Relaxed structures: P-43m Cu3VS4(110) on I-42d CuGaS2(110)

2 cells of Cu3VS4(110) on 2 of CuGaS2(110), with [1-10] along [1-10]; the film is strained by −0.7% and −2.1% in the plane and +1.0% along its normal. The learned potential PET-MAD placed the film on the substrate, for up to three pairs of terminations. DFT then relaxed up to 6 Å on each side of the interface, with the rest of the substrate held and the rest of the film rigid, and the same atoms of each slab alone.

The interface (60 Cu, 24 Ga, 96 S and 12 V atoms), relaxed in r2SCAN+rVV10:
192
Lattice="4.3727 6.0972 0 -8.5019 6.0972 0 0 0 60.48" pbc="T T F"
S -3.189 2.337 7.41
S -5.254 8.434 7.41
S -7.486 5.406 7.734
S -1.048 5.406 7.734
Cu -1.369 3.237 8.264
Ga -5.573 6.471 8.255
Ga 0.864 6.471 8.255
Cu -3.434 9.334 8.264
Cu -6.149 8.968 9.431
Cu 0.289 8.968 9.431
S 0.088 2.283 9.642
S -4.242 5.25 9.61
S 2.195 5.25 9.61
Ga -2.126 6.092 9.607
Ga 4.312 6.092 9.607
S -1.976 8.38 9.642
S -3.174 2.287 11.476
Ga -1.013 3.061 11.486
S -7.455 5.346 11.493
S -1.018 5.346 11.493
Cu -5.294 6.093 11.471
Cu 1.143 6.093 11.471
S -5.239 8.384 11.476
Ga -3.078 9.158 11.486
Cu 0 0 13.362
S 0.029 2.285 13.364
Ga -4.251 3.049 13.362
Ga 2.186 3.049 13.362
S -4.22 5.337 13.36
S 2.218 5.337 13.36
Cu -2.065 6.097 13.362
S -2.035 8.382 13.364
S -3.187 2.288 15.24
Cu -1.032 3.049 15.238
S -1.003 5.334 15.236
Ga -5.283 6.097 15.238
Ga 1.154 6.097 15.238
S -5.252 8.385 15.24
Cu -3.097 9.146 15.238
S -3.067 11.431 15.236
Ga 0 0 17.114
S 0.031 2.288 17.112
Cu -4.251 3.049 17.114
Cu 2.186 3.049 17.114
S -4.221 5.334 17.115
S 2.216 5.334 17.115
Ga -2.065 6.097 17.114
S -2.033 8.385 17.112
Ga -1.032 3.049 18.99
S -7.438 5.337 18.991
S -1.001 5.337 18.991
Cu -5.283 6.097 18.99
Cu 1.154 6.097 18.99
S -5.254 8.382 18.988
S 1.183 8.382 18.988
Ga -3.097 9.146 18.99
Cu 0 0 20.865
S 0.029 2.285 20.867
Ga -4.251 3.049 20.865
Ga 2.186 3.049 20.865
S -4.22 5.337 20.864
S 2.218 5.337 20.864
Cu -2.065 6.097 20.865
S -2.035 8.382 20.867
S -3.187 2.288 22.743
Cu -1.032 3.049 22.741
S -1.003 5.334 22.739
Ga -5.283 6.097 22.741
Ga 1.154 6.097 22.741
S -5.252 8.385 22.743
Cu -3.097 9.146 22.741
S -3.067 11.431 22.739
Ga -0.001 0.018 24.604
S 0.014 2.302 24.621
Cu 2.176 3.038 24.622
S -4.216 5.332 24.622
S 2.22 5.327 24.611
Ga -2.058 6.087 24.622
S -2.044 8.376 24.61
Cu 0.112 9.137 24.622
S -7.389 5.304 26.439
Ga -3.204 9.117 26.445
Ga -1.007 3.064 26.539
S -1.002 5.353 26.513
Cu 1.16 6.062 26.497
S -5.315 8.301 26.5
S 1.2 8.361 26.489
Cu -5.171 5.967 26.628
Cu -0.188 0.22 27.906
Ga -4.471 3.478 27.858
Ga 2.086 3.155 28.282
Cu -2.179 6.068 28.341
S -2.024 8.402 28.289
S 2.246 5.394 28.372
S -0.032 2.352 28.454
S -4.319 5.459 28.653
Cu -3.202 8.757 30.104
Cu 1.056 5.69 30.17
S -1.134 5.394 30.304
S -5.402 8.414 30.252
S -0.236 2.483 32.112
Cu 1.935 3.102 32.098
V -0.187 4.647 32.144
S -4.446 5.546 32.147
Cu -2.282 6.19 32.128
V -4.427 7.689 32.134
S -2.338 8.452 32.135
S 1.928 5.365 32.183
S -5.456 8.443 33.924
Cu -1.238 3.112 34.041
S -1.213 5.389 33.961
Cu -3.34 9.242 34.032
Cu -5.472 6.176 34.056
Cu 0.913 6.16 34.064
S 0.996 8.429 34.136
S -3.249 11.504 34.136
Cu 4.14 6.18 35.949
V 2.015 7.701 35.949
S -2.282 8.548 35.937
Cu -0.118 9.218 35.942
V -2.236 10.755 35.947
S -0.277 2.343 35.954
S -4.524 5.385 35.961
S 1.982 5.492 35.956
S 0.988 8.438 37.759
S -3.263 11.487 37.759
Cu -1.257 3.12 37.852
S -1.202 5.388 37.947
Cu -5.508 6.169 37.852
Cu 0.925 6.172 37.852
S -5.453 8.436 37.947
Cu -3.326 9.221 37.852
S -0.216 2.451 39.762
Cu 1.942 3.128 39.764
V -0.179 4.657 39.76
S 1.902 5.394 39.758
S -4.467 5.499 39.762
Cu -2.309 6.176 39.764
V -4.43 7.706 39.76
S -2.349 8.443 39.758
S -1.198 5.389 41.575
S -5.449 8.438 41.575
Cu -1.261 3.123 41.667
Cu -5.512 6.172 41.667
Cu 0.93 6.169 41.667
Cu -3.321 9.218 41.667
S 0.984 8.436 41.763
S -3.267 11.485 41.763
S -0.284 2.345 43.574
S -4.535 5.394 43.574
S 1.971 5.499 43.577
Cu 4.128 6.176 43.579
V 2.008 7.706 43.576
S -2.28 8.548 43.577
Cu -0.123 9.225 43.579
V -2.243 10.755 43.576
S 0.988 8.438 45.39
S -3.263 11.487 45.39
Cu -1.257 3.12 45.483
Cu -5.508 6.169 45.483
Cu 0.925 6.172 45.483
Cu -3.326 9.221 45.483
S -1.202 5.388 45.579
S -5.453 8.436 45.579
S -0.216 2.451 47.393
Cu 1.942 3.128 47.395
V -0.179 4.657 47.392
S 1.902 5.394 47.39
S -4.467 5.499 47.393
Cu -2.309 6.176 47.395
V -4.43 7.706 47.392
S -2.349 8.443 47.39
S -1.198 5.39 49.201
S -5.449 8.438 49.201
Cu -1.294 3.12 49.285
Cu 0.958 6.132 49.326
Cu -5.545 6.169 49.285
Cu -3.293 9.181 49.326
S 0.966 8.407 49.427
S -3.285 11.456 49.427
S -0.22 2.372 51.144
S -4.471 5.421 51.144
V 2.004 7.682 51.235
V -2.247 10.731 51.235
S 1.972 5.54 51.272
Cu 4.152 6.193 51.252
S -2.279 8.589 51.272
Cu -0.099 9.241 51.252
Cu -1.397 3.351 52.687
Cu -5.648 6.4 52.687
S -3.32 2.421 53.061
S -7.571 5.469 53.061

The strained slab of P-43m Cu3VS4(110) alone (36 Cu, 48 S and 12 V atoms), relaxed in r2SCAN+rVV10:
96
Lattice="4.3727 6.0972 0 -8.5019 6.0972 0 0 0 35.84" pbc="T T F"
S -1.14 5.477 6.54
S -5.392 8.523 6.54
Cu 0.832 6.316 6.832
Cu -3.42 9.362 6.83
S -0.215 2.495 8.317
S -4.465 5.543 8.319
Cu 1.955 3.146 8.351
V -0.186 4.651 8.367
Cu -2.295 6.196 8.352
V -4.437 7.699 8.367
S 1.95 5.426 8.466
S -2.301 8.476 8.465
S -1.231 5.365 10.181
S -5.482 8.414 10.181
Cu -1.237 3.087 10.254
Cu -5.487 6.136 10.255
Cu 0.879 6.159 10.331
Cu -3.372 9.209 10.331
S 0.985 8.431 10.387
S -3.265 11.48 10.387
S -0.285 2.343 12.193
S -4.536 5.391 12.194
S 1.973 5.494 12.208
Cu 4.134 6.178 12.197
V 2.01 7.704 12.198
S -2.279 8.543 12.207
Cu -0.117 9.226 12.197
V -2.241 10.753 12.198
S 0.986 8.438 14.01
S -3.265 11.486 14.01
Cu -1.259 3.12 14.102
Cu -5.51 6.169 14.102
Cu 0.923 6.172 14.102
Cu -3.328 9.22 14.102
S -1.205 5.387 14.198
S -5.455 8.436 14.198
S -0.218 2.45 16.012
Cu 1.94 3.127 16.014
V -0.181 4.657 16.011
S 1.899 5.394 16.009
S -4.469 5.499 16.012
Cu -2.311 6.176 16.014
V -4.432 7.706 16.011
S -2.351 8.442 16.009
S -1.201 5.389 17.825
S -5.452 8.438 17.825
Cu -1.264 3.123 17.918
Cu -5.515 6.172 17.918
Cu 0.927 6.169 17.918
Cu -3.324 9.217 17.918
S 0.982 8.436 18.014
S -3.269 11.485 18.014
S -0.287 2.345 19.825
S -4.538 5.394 19.825
S 1.968 5.499 19.828
Cu 4.126 6.176 19.83
V 2.005 7.706 19.827
S -2.283 8.548 19.828
Cu -0.125 9.225 19.83
V -2.246 10.754 19.827
S 0.986 8.438 21.641
S -3.265 11.486 21.641
Cu -1.259 3.12 21.734
Cu -5.51 6.169 21.734
Cu 0.923 6.172 21.734
Cu -3.328 9.22 21.734
S -1.205 5.387 21.83
S -5.455 8.436 21.83
S -0.218 2.45 23.644
Cu 1.94 3.127 23.646
V -0.181 4.657 23.643
S 1.899 5.394 23.641
S -4.469 5.499 23.644
Cu -2.311 6.176 23.646
V -4.432 7.706 23.643
S -2.351 8.442 23.641
Cu -1.296 3.12 25.536
S -1.2 5.389 25.452
Cu -5.547 6.169 25.536
S -5.451 8.438 25.452
Cu 0.955 6.132 25.576
Cu -3.296 9.181 25.576
S 0.963 8.407 25.678
S -3.288 11.456 25.678
S -0.223 2.372 27.395
S -4.474 5.421 27.395
S 1.969 5.54 27.522
Cu 4.149 6.192 27.503
V 2.002 7.682 27.486
S -2.282 8.588 27.522
Cu -0.102 9.241 27.503
V -2.249 10.731 27.486
Cu -1.4 3.351 28.938
Cu -5.651 6.4 28.938
S -3.323 2.42 29.312
S -7.574 5.469 29.312
